Relaxed structures from a DFT study of F on Se's site in free-standing monolayer 1T-SnSe2

They can include metastable forms and reference structures, such as a clean host or a free molecule. Learned potentials proposed many of the starting structures, and made any amorphous part.

A slab (FSe71Sn36, charge +2, net moment 1 μB), relaxed in r2SCAN+rVV10:
108
Lattice="22.8928 0 0 -11.4464 19.8258 0 0 0 19" pbc="T T F"
Se 1.966 1.068 7.785
Se 21.014 1.115 7.844
Se 0.004 4.372 7.844
Se 18.943 4.483 7.779
Se 5.775 1.096 7.926
Se 17.152 1.104 7.933
Se 3.859 4.424 7.87
Se -1.919 7.724 7.931
Se -7.601 17.581 7.926
Se 11.452 17.575 7.87
Se 9.567 1.111 8.015
Se 13.348 1.113 8.018
Se 7.656 4.416 7.997
Se 11.437 4.419 8.037
Se 15.205 4.423 7.978
Se 1.922 7.713 7.95
Se 5.738 7.72 8.012
Se 13.328 7.725 8.038
Se 17.126 7.75 7.977
Se -3.829 11.014 8.016
Se 0.009 11.018 8.006
Se 3.837 11.011 8.035
Se 15.245 11.016 8.036
Se -5.718 14.29 8.014
Se -1.899 14.307 8.028
Se 1.924 14.31 8.038
Se 5.737 14.302 8.036
Se 9.537 14.301 8.013
Se 13.357 14.291 7.997
Se -3.786 17.606 7.993
Se 0.015 17.622 8.03
Se 3.817 17.614 8.008
Se 7.635 17.609 7.952
Se 9.54 7.719 8.051
Se 7.637 11.011 8.057
Se 11.439 11.009 8.051
Sn 20.828 3.395 9.186
Sn 1.94 3.255 9.326
Sn -11.387 19.822 9.324
Sn -7.589 19.801 9.442
Sn 19.078 -0.001 9.472
Sn 5.726 3.296 9.507
Sn 17.129 3.311 9.487
Sn 0.001 6.608 9.471
Sn 3.81 6.583 9.527
Sn 19.052 6.641 9.486
Sn -9.53 16.522 9.507
Sn 9.558 16.539 9.528
Sn 9.537 3.303 9.615
Sn 13.337 3.307 9.613
Sn 7.631 6.608 9.606
Sn 11.435 6.615 9.636
Sn 15.238 6.622 9.583
Sn -1.902 9.916 9.564
Sn 1.909 9.909 9.578
Sn 5.724 9.906 9.633
Sn 9.537 9.914 9.645
Sn 13.343 9.919 9.636
Sn 17.159 9.927 9.611
Sn -7.63 13.219 9.614
Sn -3.802 13.215 9.615
Sn 0.009 13.215 9.61
Sn 3.818 13.216 9.632
Sn 7.638 13.22 9.635
Sn 11.447 13.217 9.607
Sn -5.701 16.509 9.557
Sn -1.891 16.512 9.604
Sn 1.914 16.515 9.612
Sn 5.727 16.523 9.58
Sn -3.793 19.813 9.557
Sn 0.009 19.816 9.617
Sn 3.816 19.819 9.566
F 0.276 2.045 10.25
Se 3.719 2.18 11.013
Se 19.194 2.246 10.974
Se -1.888 5.385 10.974
Se 1.83 5.351 11.017
Se -9.567 18.819 11.012
Se 9.636 18.87 11.018
Se 7.579 2.189 11.145
Se 15.313 2.206 11.142
Se 5.681 5.467 11.126
Se 17.201 5.489 11.086
Se -0.007 8.748 11.125
Se -3.792 8.766 11.14
Se -7.645 15.471 11.144
Se 11.461 15.476 11.127
Se -5.747 18.738 11.112
Se 5.775 18.762 11.127
Se 11.445 2.194 11.195
Se 9.519 5.495 11.201
Se 13.366 5.503 11.19
Se 3.776 8.745 11.16
Se 7.616 8.795 11.21
Se 11.445 8.812 11.221
Se 15.272 8.803 11.189
Se -5.716 12.121 11.193
Se -1.898 12.088 11.179
Se 1.904 12.088 11.189
Se 5.72 12.117 11.211
Se 9.545 12.136 11.21
Se 13.355 12.139 11.2
Se -3.819 15.428 11.176
Se 0.008 15.415 11.192
Se 3.837 15.436 11.19
Se 7.669 15.487 11.162
Se -1.917 18.723 11.177
Se 1.936 18.73 11.182

A slab (FSe71Sn36, charge +1), relaxed in r2SCAN+rVV10:
108
Lattice="22.8928 0 0 -11.4464 19.8258 0 0 0 19" pbc="T T F"
Se 1.964 1.071 7.848
Se 18.956 4.476 7.815
Se 21.022 1.118 7.907
Se 0.004 4.363 7.908
Se 3.848 4.418 7.911
Se 11.453 17.59 7.909
Se 5.759 1.097 7.961
Se 9.555 1.102 8.013
Se 13.357 1.103 8.013
Se 17.167 1.104 7.961
Se 7.641 4.409 7.997
Se 11.435 4.41 8.014
Se 15.219 4.416 7.972
Se -1.911 7.71 7.96
Se 1.915 7.699 7.981
Se 5.724 7.712 8.008
Se 9.534 7.717 8.02
Se 13.333 7.722 8.006
Se 17.14 7.742 7.971
Se -3.815 11.01 8.011
Se 0.009 11.006 8.013
Se 3.821 11.008 8.028
Se 7.629 11.016 8.03
Se 11.438 11.016 8.019
Se 15.252 11.022 8.012
Se -5.715 14.305 8.011
Se -1.897 14.31 8.02
Se 1.919 14.312 8.027
Se 5.731 14.317 8.027
Se 9.537 14.317 8.006
Se 13.357 14.309 7.993
Se -7.608 17.595 7.959
Se -3.797 17.613 8.004
Se 0.013 17.619 8.021
Se 3.826 17.62 8.014
Se 7.642 17.623 7.979
Sn 20.823 3.397 9.249
Sn 1.948 3.255 9.387
Sn -11.384 19.82 9.389
Sn 19.078 -0.002 9.522
Sn 5.729 3.297 9.538
Sn 17.124 3.312 9.51
Sn 0.001 6.608 9.522
Sn 19.048 6.643 9.51
Sn -9.53 16.52 9.535
Sn -7.587 19.8 9.5
Sn 9.535 3.304 9.592
Sn 13.338 3.308 9.585
Sn 3.814 6.584 9.553
Sn 7.629 6.607 9.586
Sn 11.436 6.613 9.596
Sn 15.24 6.621 9.559
Sn -1.904 9.913 9.578
Sn 1.91 9.906 9.591
Sn 5.724 9.905 9.604
Sn 9.534 9.916 9.605
Sn 13.346 9.921 9.594
Sn 17.158 9.926 9.583
Sn -7.632 13.221 9.588
Sn -3.807 13.213 9.596
Sn 0.008 13.213 9.602
Sn 3.821 13.214 9.61
Sn 7.639 13.222 9.603
Sn 11.447 13.221 9.584
Sn -5.705 16.509 9.574
Sn -1.895 16.514 9.596
Sn 1.916 16.517 9.602
Sn 5.73 16.523 9.59
Sn 9.559 16.537 9.55
Sn -3.795 19.816 9.576
Sn 0.008 19.821 9.598
Sn 3.817 19.823 9.578
F 0.285 2.033 10.323
Se 19.176 2.247 11.018
Se -1.896 5.399 11.018
Se 3.735 2.182 11.059
Se 7.6 2.196 11.15
Se 15.295 2.211 11.143
Se 1.837 5.362 11.061
Se 5.695 5.477 11.137
Se 17.188 5.496 11.092
Se -3.806 8.779 11.142
Se -0.006 8.765 11.144
Se -7.64 15.451 11.146
Se 11.459 15.46 11.134
Se -5.729 18.728 11.134
Se -9.56 18.804 11.058
Se 5.76 18.753 11.144
Se 9.629 18.856 11.061
Se 11.448 2.202 11.173
Se 9.527 5.502 11.172
Se 13.362 5.508 11.159
Se 3.79 8.759 11.162
Se 7.622 8.8 11.18
Se 11.445 8.813 11.177
Se 15.265 8.805 11.158
Se -5.722 12.116 11.171
Se -1.902 12.098 11.171
Se 1.909 12.099 11.179
Se 5.726 12.115 11.185
Se 9.545 12.131 11.178
Se 13.353 12.13 11.169
Se -3.811 15.418 11.169
Se 0.008 15.415 11.179
Se 3.831 15.428 11.179
Se 7.663 15.469 11.16
Se -1.904 18.722 11.17
Se 1.926 18.729 11.172

A slab (FSe71Sn36, net moment 1 μB), relaxed in r2SCAN+rVV10:
108
Lattice="22.8928 0 0 -11.4464 19.8258 0 0 0 19" pbc="T T F"
Se 3.928 4.47 7.817
Se 1.854 1.123 7.903
Se 20.939 1.076 7.855
Se -0.01 4.35 7.903
Se 19.049 4.412 7.92
Se 11.439 17.592 7.915
Se 5.737 1.108 7.96
Se 9.525 1.103 8.011
Se 13.346 1.101 8.01
Se 17.125 1.1 7.964
Se 7.669 4.4 7.963
Se 11.456 4.404 8.002
Se 15.255 4.393 7.988
Se -1.926 7.707 7.98
Se 1.92 7.718 7.954
Se 5.738 7.744 7.958
Se 9.565 7.724 7.984
Se 13.354 7.717 7.999
Se 17.181 7.713 8
Se -3.819 11 8.024
Se -0.012 11.008 8.011
Se 3.81 11.003 8
Se 7.636 11.023 7.993
Se 11.454 11.01 7.996
Se 15.266 11.017 8.017
Se -5.738 14.326 8.026
Se -1.912 14.319 8.03
Se 1.885 14.317 8.018
Se 5.719 14.314 8.001
Se 9.526 14.319 7.982
Se 13.364 14.328 7.999
Se -7.642 17.61 7.983
Se -3.827 17.619 8.019
Se -0.015 17.608 8.024
Se 3.795 17.614 8.006
Se 7.607 17.587 7.961
Sn 2.06 3.394 9.253
Sn 20.953 3.252 9.406
Sn 11.384 19.818 9.396
Sn 3.808 0.003 9.526
Sn 5.762 3.31 9.508
Sn 17.165 3.295 9.54
Sn -0.001 6.602 9.524
Sn 3.839 6.641 9.505
Sn 7.648 6.619 9.544
Sn 9.528 16.522 9.536
Sn 7.59 19.802 9.511
Sn 9.552 3.307 9.578
Sn 13.356 3.302 9.583
Sn 11.455 6.611 9.574
Sn 15.266 6.605 9.572
Sn 19.083 6.582 9.555
Sn -1.91 9.903 9.59
Sn 1.902 9.91 9.571
Sn 5.732 9.924 9.567
Sn 9.545 9.92 9.569
Sn 13.357 9.915 9.581
Sn 17.169 9.904 9.595
Sn -3.823 13.214 9.61
Sn -0.009 13.212 9.602
Sn 3.806 13.212 9.587
Sn 7.63 13.22 9.573
Sn 11.445 13.222 9.568
Sn 15.253 13.222 9.595
Sn -5.734 16.527 9.594
Sn -1.918 16.517 9.608
Sn 1.894 16.514 9.597
Sn 5.705 16.51 9.572
Sn 13.334 16.54 9.554
Sn -3.822 19.823 9.58
Sn -0.01 19.821 9.598
Sn 3.796 19.816 9.578
F -0.289 2.052 10.337
Se 3.716 2.266 11.024
Se 1.912 5.394 11.023
Se 7.599 2.213 11.14
Se 15.288 2.197 11.147
Se 19.154 2.195 11.073
Se -1.853 5.361 11.074
Se 5.697 5.495 11.087
Se 9.541 5.507 11.145
Se 17.201 5.474 11.135
Se 0.007 8.778 11.143
Se 3.808 8.783 11.132
Se 7.63 8.817 11.14
Se 9.532 12.121 11.15
Se 7.639 15.445 11.14
Se 11.432 15.464 11.131
Se -5.752 18.748 11.149
Se 5.717 18.719 11.139
Se -9.642 18.845 11.072
Se 9.572 18.794 11.069
Se 11.444 2.215 11.169
Se 13.355 5.501 11.156
Se -3.793 8.763 11.158
Se 11.446 8.813 11.152
Se 15.264 8.809 11.164
Se -5.739 12.107 11.18
Se -1.903 12.092 11.18
Se 1.896 12.091 11.167
Se 5.732 12.108 11.158
Se 13.352 12.12 11.162
Se -3.834 15.435 11.183
Se -0.008 15.414 11.181
Se 3.811 15.423 11.166
Se -7.665 15.464 11.159
Se -1.936 18.726 11.176
Se 1.909 18.717 11.172

A slab (FSe71Sn36, net moment 1 μB), relaxed in r2SCAN+rVV10:
108
Lattice="22.8928 0 0 -11.4464 19.8258 0 0 0 19" pbc="T T F"
Se 1.948 1.079 7.845
Se 18.962 4.473 7.822
Se 21.031 1.124 7.898
Se 0.004 4.355 7.899
Se 3.844 4.418 7.911
Se 11.45 17.593 7.91
Se 5.764 1.103 7.958
Se 9.544 1.104 8.006
Se 13.363 1.106 8.007
Se 17.154 1.111 7.959
Se 7.636 4.398 7.987
Se 11.434 4.408 8.004
Se 15.222 4.405 7.967
Se -1.924 7.719 7.96
Se 1.921 7.708 7.978
Se 5.71 7.716 7.999
Se 9.537 7.72 8.004
Se 13.327 7.726 7.993
Se 17.151 7.745 7.968
Se -3.814 11.004 8.007
Se 0.006 11.008 8.012
Se 3.816 11.001 8.022
Se 7.625 11.018 8.018
Se 11.437 11.011 8.004
Se 15.254 11.024 8.003
Se -5.723 14.313 8.006
Se -1.891 14.316 8.017
Se 1.908 14.319 8.024
Se 5.734 14.325 8.021
Se 9.527 14.327 7.998
Se 13.364 14.318 7.986
Se -7.611 17.587 7.957
Se -3.8 17.614 8.002
Se 0.011 17.61 8.017
Se 3.823 17.621 8.011
Se 7.638 17.613 7.977
Sn 20.832 3.393 9.257
Sn 1.94 3.258 9.389
Sn -11.39 19.823 9.389
Sn 19.081 0.003 9.523
Sn 5.724 3.297 9.536
Sn 17.128 3.311 9.512
Sn -0.001 6.604 9.524
Sn 19.051 6.641 9.512
Sn -9.533 16.525 9.534
Sn 9.556 16.541 9.55
Sn -7.594 19.804 9.5
Sn 15.264 -0.001 9.576
Sn 9.533 3.305 9.582
Sn 13.338 3.309 9.577
Sn 3.808 6.585 9.552
Sn 7.624 6.607 9.574
Sn 11.434 6.613 9.58
Sn 15.242 6.621 9.552
Sn -1.905 9.912 9.576
Sn 1.906 9.905 9.588
Sn 5.721 9.906 9.594
Sn 9.532 9.917 9.588
Sn 13.344 9.921 9.58
Sn 17.158 9.925 9.577
Sn -7.634 13.223 9.581
Sn -3.809 13.214 9.592
Sn 0.006 13.213 9.6
Sn 3.819 13.215 9.604
Sn 7.636 13.223 9.594
Sn 11.444 13.224 9.573
Sn -5.709 16.513 9.572
Sn -1.897 16.516 9.593
Sn 1.914 16.519 9.6
Sn 5.729 16.527 9.587
Sn -3.8 19.818 9.572
Sn 0.006 19.823 9.592
F 0.274 2.044 10.324
Se 19.173 2.261 11.026
Se -1.91 5.395 11.027
Se 3.732 2.197 11.062
Se 7.599 2.198 11.144
Se 15.29 2.212 11.14
Se 1.852 5.36 11.068
Se 5.688 5.475 11.132
Se 17.192 5.494 11.093
Se -3.81 8.783 11.14
Se -0.008 8.779 11.145
Se 15.259 8.817 11.15
Se -7.643 15.45 11.143
Se 11.456 15.467 11.131
Se -5.722 18.724 11.134
Se 5.748 18.748 11.144
Se -9.575 18.799 11.062
Se 9.639 18.846 11.067
Se 11.444 2.214 11.167
Se 9.533 5.501 11.159
Se 13.349 5.507 11.15
Se 3.791 8.764 11.156
Se 7.623 8.81 11.167
Se 11.442 8.814 11.16
Se -5.734 12.112 11.166
Se -1.898 12.095 11.17
Se 1.901 12.096 11.177
Se 5.734 12.11 11.178
Se 9.536 12.123 11.166
Se 13.356 12.124 11.158
Se -3.815 15.427 11.167
Se 0.006 15.417 11.177
Se 3.83 15.436 11.176
Se 7.66 15.466 11.155
Se -1.913 18.72 11.167
Se 1.931 18.727 11.17

A slab (FSe71Sn36, charge +1), relaxed in HSE06:
108
Lattice="22.9362 0 0 -11.4681 19.8634 0 0 0 19" pbc="T T F"
Se 18.972 4.495 7.816
Se 1.97 1.07 7.869
Se 21.066 1.122 7.933
Se 0.004 4.366 7.933
Se 3.855 4.426 7.931
Se 11.473 17.626 7.934
Se 5.771 1.096 7.983
Se 9.573 1.101 8.036
Se 13.382 1.103 8.037
Se 17.199 1.106 7.986
Se 7.654 4.415 8.013
Se 11.454 4.417 8.031
Se 15.241 4.424 7.989
Se -1.915 7.724 7.985
Se 1.914 7.713 8.007
Se 5.732 7.727 8.026
Se 9.549 7.731 8.033
Se 13.355 7.738 8.019
Se 17.169 7.761 7.989
Se -3.821 11.033 8.036
Se 0.008 11.027 8.044
Se 7.64 11.039 8.048
Se 11.458 11.039 8.033
Se 15.281 11.046 8.03
Se -5.724 14.333 8.036
Se 9.553 14.348 8.027
Se 13.382 14.338 8.013
Se -7.621 17.628 7.983
Se -3.803 17.645 8.032
Se 3.833 17.653 8.044
Se 7.655 17.659 8.008
Se 3.825 11.029 8.055
Se -1.899 14.336 8.052
Se 1.921 14.34 8.061
Se 5.74 14.347 8.055
Se 0.014 17.65 8.053
Sn 20.837 3.417 9.227
Sn 1.959 3.257 9.396
Sn -11.4 19.854 9.403
Sn 19.116 0.001 9.536
Sn 5.742 3.302 9.543
Sn 17.148 3.319 9.514
Sn -0.001 6.617 9.535
Sn 19.079 6.662 9.513
Sn -9.547 16.551 9.543
Sn -7.599 19.836 9.509
Sn 9.552 3.31 9.596
Sn 13.358 3.315 9.59
Sn 3.82 6.597 9.559
Sn 7.641 6.62 9.586
Sn 11.454 6.626 9.594
Sn 15.264 6.636 9.559
Sn -1.909 9.931 9.59
Sn 1.912 9.924 9.606
Sn 5.733 9.924 9.609
Sn 9.55 9.936 9.603
Sn 13.368 9.941 9.594
Sn 17.188 9.947 9.59
Sn -7.648 13.247 9.594
Sn -3.815 13.238 9.609
Sn 0.007 13.237 9.621
Sn 3.827 13.239 9.625
Sn 7.652 13.247 9.61
Sn 11.466 13.247 9.587
Sn -5.715 16.54 9.586
Sn -1.898 16.545 9.613
Sn 1.919 16.548 9.622
Sn 5.741 16.556 9.606
Sn 9.576 16.569 9.561
Sn -3.802 19.853 9.586
Sn 0.007 19.858 9.61
Sn 3.823 19.861 9.591
F 0.323 2.01 10.34
Se 19.207 2.264 11.001
Se -1.913 5.406 11
Se 3.751 2.187 11.052
Se 7.616 2.202 11.142
Se 15.318 2.219 11.136
Se 1.843 5.37 11.055
Se 5.706 5.487 11.126
Se 13.383 5.522 11.146
Se 17.215 5.509 11.079
Se -3.819 8.797 11.135
Se -0.01 8.778 11.141
Se 15.289 8.823 11.146
Se -7.656 15.478 11.141
Se 11.48 15.489 11.127
Se -9.574 18.832 11.054
Se -5.739 18.763 11.13
Se 5.771 18.792 11.142
Se 9.648 18.891 11.058
Se 11.466 2.209 11.166
Se 9.542 5.514 11.158
Se 3.798 8.775 11.155
Se 7.636 8.817 11.166
Se 11.463 8.831 11.161
Se -5.737 12.139 11.165
Se -1.909 12.119 11.172
Se 1.912 12.12 11.181
Se 5.738 12.136 11.179
Se 9.562 12.152 11.166
Se 13.375 12.153 11.157
Se -3.82 15.446 11.169
Se 0.007 15.444 11.184
Se 3.838 15.457 11.181
Se 7.679 15.497 11.155
Se -1.908 18.759 11.169
Se 1.929 18.767 11.173

A slab (FSe71Sn36, charge -2, net moment 1 μB), relaxed in r2SCAN+rVV10:
108
Lattice="22.8928 0 0 -11.4464 19.8258 0 0 0 19" pbc="T T F"
Se 1.929 1.079 7.811
Se 18.952 4.477 7.818
Se 5.774 1.094 7.938
Se 21.027 1.109 7.862
Se 0.005 4.355 7.857
Se 3.836 4.427 7.885
Se -1.949 7.727 7.945
Se -7.609 17.578 7.939
Se 11.437 17.598 7.895
Se 9.533 1.103 8.008
Se 13.36 1.098 8.013
Se 17.125 1.112 7.951
Se 7.643 4.4 7.978
Se 11.422 4.418 8.013
Se 15.217 4.407 7.968
Se 1.922 7.707 7.959
Se 5.698 7.72 7.995
Se 9.538 7.716 8.013
Se 13.309 7.728 8.007
Se 17.145 7.739 7.969
Se -3.819 11.006 8.009
Se -0.01 11.021 8.011
Se 3.813 11.005 8.022
Se 7.613 11.026 8.028
Se 11.434 11.01 8.015
Se 15.238 11.029 8.015
Se -5.737 14.31 8.009
Se -1.891 14.309 8.023
Se 1.892 14.319 8.033
Se 5.731 14.317 8.027
Se 9.51 14.324 8.003
Se 13.363 14.304 7.986
Se -3.809 17.618 8
Se 0.01 17.608 8.024
Se 3.805 17.628 8.017
Se 7.631 17.607 7.967
Sn 20.836 3.383 9.245
Sn 0.045 0.004 9.367
Sn 1.932 3.259 9.351
Sn 19.077 0.01 9.51
Sn 5.716 3.296 9.516
Sn 17.124 3.309 9.508
Sn -0.013 6.596 9.503
Sn 3.796 6.583 9.535
Sn 19.046 6.638 9.506
Sn -9.542 16.528 9.523
Sn 9.547 16.547 9.545
Sn -7.604 19.805 9.478
Sn 15.259 -0.001 9.58
Sn 9.525 3.304 9.586
Sn 13.331 3.308 9.588
Sn 7.613 6.606 9.575
Sn 11.426 6.613 9.594
Sn 15.235 6.619 9.562
Sn -1.913 9.907 9.573
Sn 1.896 9.9 9.585
Sn 5.711 9.905 9.599
Sn 9.523 9.918 9.601
Sn 13.336 9.922 9.596
Sn 17.15 9.924 9.587
Sn -3.818 13.212 9.6
Sn -0.002 13.211 9.608
Sn 3.811 13.215 9.614
Sn 7.627 13.226 9.604
Sn 11.435 13.228 9.582
Sn 15.25 13.223 9.589
Sn -5.717 16.513 9.567
Sn -1.905 16.515 9.601
Sn 1.908 16.519 9.611
Sn 5.723 16.531 9.592
Sn -3.809 19.817 9.567
Sn -0.001 19.823 9.602
F 0.249 2.038 10.299
Se 3.712 2.201 11.04
Se 19.154 2.265 11.024
Se 1.856 5.347 11.046
Se -1.93 5.403 11.019
Se -9.593 18.812 11.046
Se 7.59 2.192 11.138
Se 15.292 2.206 11.145
Se 5.666 5.477 11.123
Se 17.196 5.492 11.094
Se -3.809 8.77 11.141
Se -0.022 8.771 11.14
Se -7.648 15.449 11.141
Se 11.444 15.476 11.133
Se -5.725 18.726 11.124
Se 5.738 18.759 11.146
Se 9.648 18.851 11.057
Se 11.426 2.215 11.18
Se 9.527 5.501 11.166
Se 13.333 5.515 11.165
Se 3.786 8.748 11.153
Se 7.607 8.808 11.177
Se 11.438 8.807 11.177
Se 15.245 8.816 11.167
Se -5.751 12.121 11.179
Se -1.899 12.089 11.176
Se 1.887 12.096 11.184
Se 5.734 12.108 11.188
Se 9.521 12.132 11.18
Se 13.355 12.127 11.171
Se -3.832 15.428 11.174
Se 0.003 15.407 11.188
Se 3.82 15.436 11.189
Se 7.662 15.461 11.161
Se -1.932 18.729 11.174
Se 1.933 18.729 11.18

A slab (FSe71Sn36, charge -2, net moment 1 μB), relaxed in r2SCAN+rVV10:
108
Lattice="22.8928 0 0 -11.4464 19.8258 0 0 0 19" pbc="T T F"
Se 1.85 1.104 7.849
Se 20.94 1.079 7.819
Se -0.03 4.359 7.846
Se 3.922 4.471 7.791
Se 5.751 1.109 7.934
Se 7.667 4.407 7.947
Se 19.04 4.423 7.897
Se 1.925 7.737 7.933
Se 5.739 7.748 7.949
Se 11.44 17.585 7.906
Se 9.529 1.096 8.009
Se 13.348 1.105 8.022
Se 17.11 1.095 7.959
Se 11.464 4.415 8.01
Se 15.24 4.401 7.994
Se -1.938 7.713 7.964
Se 9.572 7.736 7.998
Se 13.35 7.721 8.021
Se 17.178 7.725 8.012
Se -3.831 11.008 8.041
Se -0.005 11.023 8.02
Se 3.803 11.016 8.011
Se 7.644 11.034 8.017
Se 11.448 11.016 8.027
Se 15.27 11.026 8.047
Se -5.742 14.317 8.045
Se 1.881 14.315 8.042
Se 5.721 14.318 8.029
Se 9.52 14.308 8.005
Se 13.367 14.326 8.022
Se -7.649 17.599 7.972
Se -3.815 17.62 8.023
Se -0.021 17.606 8.041
Se 3.799 17.615 8.025
Se 7.594 17.577 7.965
Se -1.908 14.323 8.051
Sn 2.034 3.381 9.225
Sn 22.833 -0.001 9.362
Sn 20.952 3.258 9.357
Sn 3.801 0.011 9.498
Sn 5.753 3.311 9.479
Sn 17.166 3.298 9.535
Sn -0.002 6.597 9.493
Sn 3.832 6.637 9.48
Sn 7.644 6.621 9.54
Sn 19.085 6.583 9.548
Sn 9.527 16.528 9.546
Sn 7.592 19.807 9.499
Sn 7.62 0.003 9.573
Sn 11.434 -0.001 9.611
Sn 9.547 3.31 9.576
Sn 13.355 3.306 9.595
Sn 11.453 6.614 9.592
Sn 15.266 6.608 9.59
Sn -1.909 9.902 9.596
Sn 1.901 9.908 9.572
Sn 5.728 9.924 9.58
Sn 9.543 9.922 9.596
Sn 13.356 9.919 9.615
Sn 17.169 9.906 9.619
Sn -3.824 13.217 9.633
Sn -0.011 13.213 9.626
Sn 3.804 13.213 9.615
Sn 7.628 13.223 9.605
Sn 11.444 13.229 9.601
Sn 15.252 13.227 9.625
Sn -5.737 16.533 9.602
Sn -1.921 16.521 9.626
Sn 1.892 16.517 9.624
Sn 5.704 16.514 9.595
Sn 13.332 16.547 9.559
Sn 3.796 19.819 9.59
F -0.266 2.059 10.291
Se 3.727 2.27 11.001
Se -1.857 5.345 11.049
Se 1.915 5.401 11
Se 7.581 2.217 11.127
Se 19.173 2.205 11.054
Se 5.686 5.489 11.067
Se 17.211 5.478 11.139
Se 0.014 8.766 11.138
Se 3.797 8.767 11.128
Se 5.718 18.727 11.148
Se -5.757 18.767 11.142
Se 9.582 18.814 11.06
Se -9.655 18.854 11.057
Se 11.447 2.221 11.181
Se 15.287 2.201 11.155
Se 9.536 5.514 11.152
Se 13.35 5.5 11.174
Se -3.798 8.752 11.168
Se 7.632 8.811 11.155
Se 11.436 8.808 11.181
Se 15.272 8.808 11.193
Se -5.743 12.107 11.209
Se -1.902 12.094 11.201
Se 1.89 12.081 11.186
Se 5.733 12.113 11.187
Se 9.526 12.121 11.183
Se 13.354 12.13 11.199
Se -3.833 15.441 11.203
Se -0.02 15.413 11.207
Se 3.818 15.427 11.196
Se -7.676 15.471 11.176
Se 7.636 15.45 11.164
Se 11.438 15.478 11.151
Se -1.949 18.733 11.185
Se 1.911 18.732 11.193

A slab (FSe71Sn36, charge -2, net moment 1 μB), relaxed in r2SCAN+rVV10:
108
Lattice="22.8928 0 0 -11.4464 19.8258 0 0 0 19" pbc="T T F"
Se 20.954 1.081 7.813
Se 3.923 4.474 7.816
Se 1.853 1.109 7.854
Se 5.755 1.111 7.945
Se 17.108 1.095 7.941
Se -0.019 4.361 7.853
Se 19.047 4.424 7.889
Se 1.934 7.728 7.944
Se 7.597 17.58 7.939
Se 11.442 17.595 7.886
Se 9.521 1.097 8.008
Se 13.349 1.102 8.007
Se 7.661 4.404 7.961
Se 11.457 4.415 8.005
Se 15.241 4.397 7.976
Se -1.935 7.709 7.959
Se 5.73 7.738 7.961
Se 9.569 7.725 7.992
Se 13.343 7.713 8.001
Se 17.184 7.717 7.99
Se -3.824 11.004 8.017
Se -0.003 11.021 8.011
Se 3.804 11.007 8.005
Se 7.638 11.029 8.002
Se 11.446 11.009 7.998
Se 15.268 11.025 8.015
Se -5.742 14.317 8.017
Se -1.902 14.319 8.03
Se 1.878 14.311 8.023
Se 5.723 14.312 8.005
Se 9.515 14.307 7.975
Se 13.371 14.324 7.989
Se -7.642 17.606 7.957
Se -3.817 17.628 8.01
Se -0.02 17.608 8.023
Se 3.796 17.62 8.001
Sn 2.034 3.38 9.242
Sn 20.957 3.26 9.358
Sn 11.392 19.823 9.355
Sn 3.805 0.009 9.503
Sn 5.753 3.308 9.503
Sn 17.168 3.296 9.519
Sn -0.001 6.598 9.502
Sn 3.832 6.635 9.502
Sn 19.085 6.583 9.535
Sn 9.529 16.527 9.517
Sn 13.335 16.544 9.534
Sn 7.594 19.808 9.481
Sn 7.621 -0.001 9.574
Sn 9.547 3.308 9.58
Sn 13.356 3.304 9.582
Sn 7.643 6.618 9.55
Sn 11.453 6.612 9.581
Sn 15.266 6.605 9.569
Sn -1.909 9.901 9.584
Sn 1.9 9.908 9.574
Sn 5.729 9.922 9.578
Sn 9.543 9.92 9.579
Sn 13.356 9.916 9.586
Sn 17.169 9.904 9.592
Sn -3.824 13.215 9.608
Sn -0.01 13.212 9.608
Sn 3.805 13.212 9.597
Sn 7.629 13.223 9.579
Sn 11.444 13.226 9.566
Sn 15.253 13.224 9.59
Sn -5.736 16.53 9.582
Sn -1.92 16.519 9.608
Sn 1.893 16.516 9.602
Sn 5.705 16.515 9.567
Sn -0.011 19.823 9.6
Sn 3.798 19.818 9.57
F -0.245 2.064 10.29
Se 19.17 2.201 11.045
Se 3.718 2.263 11.018
Se -1.869 5.352 11.049
Se 1.914 5.399 11.016
Se -9.66 18.848 11.048
Se 9.586 18.812 11.042
Se 7.588 2.206 11.138
Se 15.291 2.193 11.138
Se 5.685 5.492 11.088
Se 17.212 5.478 11.122
Se -3.8 8.75 11.15
Se 0.008 8.772 11.14
Se 3.799 8.77 11.137
Se 7.639 15.446 11.136
Se -7.673 15.458 11.149
Se 11.437 15.473 11.122
Se 5.715 18.726 11.126
Se -5.75 18.756 11.138
Se 11.451 2.217 11.175
Se 9.546 5.516 11.154
Se 13.35 5.503 11.159
Se 7.636 8.816 11.154
Se 11.442 8.807 11.161
Se 15.269 8.809 11.167
Se -5.749 12.109 11.179
Se -1.901 12.097 11.182
Se 1.887 12.09 11.175
Se 5.74 12.119 11.171
Se 9.527 12.126 11.156
Se 13.358 12.13 11.164
Se -3.835 15.436 11.182
Se -0.016 15.408 11.187
Se 3.82 15.428 11.174
Se -1.947 18.73 11.176
Se 1.919 18.73 11.174
